Relaxed surfaces of TiN (Fm-3m)

Miller indices refer to the conventional cell with roughly a = 4.2 Å. A slab's termination, or an adsorbate's site, needn't be the most stable one. Unless it was free, the lattice is the bulk crystal's, which may come from another functional.

A (100) slab with Cl added as an adsorbate (ClN16Ti16), relaxed in RPBE with the first 16 atoms held:
33
Lattice="6.0443 0 0 0 6.0443 0 0 0 21.111" pbc="T T F"
N 1.511 1.511 6.053
N 4.533 1.511 6.053
N 1.511 4.533 6.053
N 4.533 4.533 6.053
Ti 0 0 6.231
Ti 3.022 0 6.231
Ti 0 3.022 6.231
Ti 3.022 3.022 6.231
N 0 0 8.212
N 3.022 0 8.212
N 0 3.022 8.212
N 3.022 3.022 8.212
Ti 1.511 1.511 8.281
Ti 4.533 1.511 8.281
Ti 1.511 4.533 8.281
Ti 4.533 4.533 8.281
Ti 0.024 0.024 10.343
Ti 2.998 0.024 10.343
Ti 0.024 2.998 10.343
Ti 2.998 2.998 10.343
N 1.511 1.511 10.441
N 4.533 1.511 10.406
N 1.511 4.533 10.406
N 4.533 4.533 10.405
Ti 4.533 1.511 12.394
Ti 1.511 4.533 12.394
Ti 4.533 4.533 12.366
N 3.036 3.036 12.505
N 6.031 3.036 12.505
N 3.036 6.031 12.505
N 6.031 6.031 12.505
Ti 1.511 1.511 12.667
Cl 1.511 1.511 14.994

A (100) slab with Cl added as an adsorbate (ClN16Ti16), relaxed in RPBE with the first 16 atoms held:
33
Lattice="6.0443 0 0 0 6.0443 0 0 0 21.111" pbc="T T F"
N 1.511 1.511 6.053
N 4.533 1.511 6.053
N 1.511 4.533 6.053
N 4.533 4.533 6.053
Ti 0 0 6.231
Ti 3.022 0 6.231
Ti 0 3.022 6.231
Ti 3.022 3.022 6.231
N 0 0 8.212
N 3.022 0 8.212
N 0 3.022 8.212
N 3.022 3.022 8.212
Ti 1.511 1.511 8.281
Ti 4.533 1.511 8.281
Ti 1.511 4.533 8.281
Ti 4.533 4.533 8.281
Ti 0.019 0 10.335
Ti 3.003 0 10.335
N 1.511 1.512 10.447
N 4.533 1.52 10.397
Ti 0.037 3.022 10.354
Ti 2.985 3.022 10.354
N 1.511 4.533 10.447
N 4.533 4.524 10.397
N 3.086 0 12.413
N 5.981 0 12.413
Ti 4.533 1.514 12.373
Ti 4.533 4.53 12.373
Ti 1.511 1.48 12.534
Ti 1.511 4.565 12.534
N 0 3.022 12.569
N 3.022 3.022 12.569
Cl 1.511 0 14.802
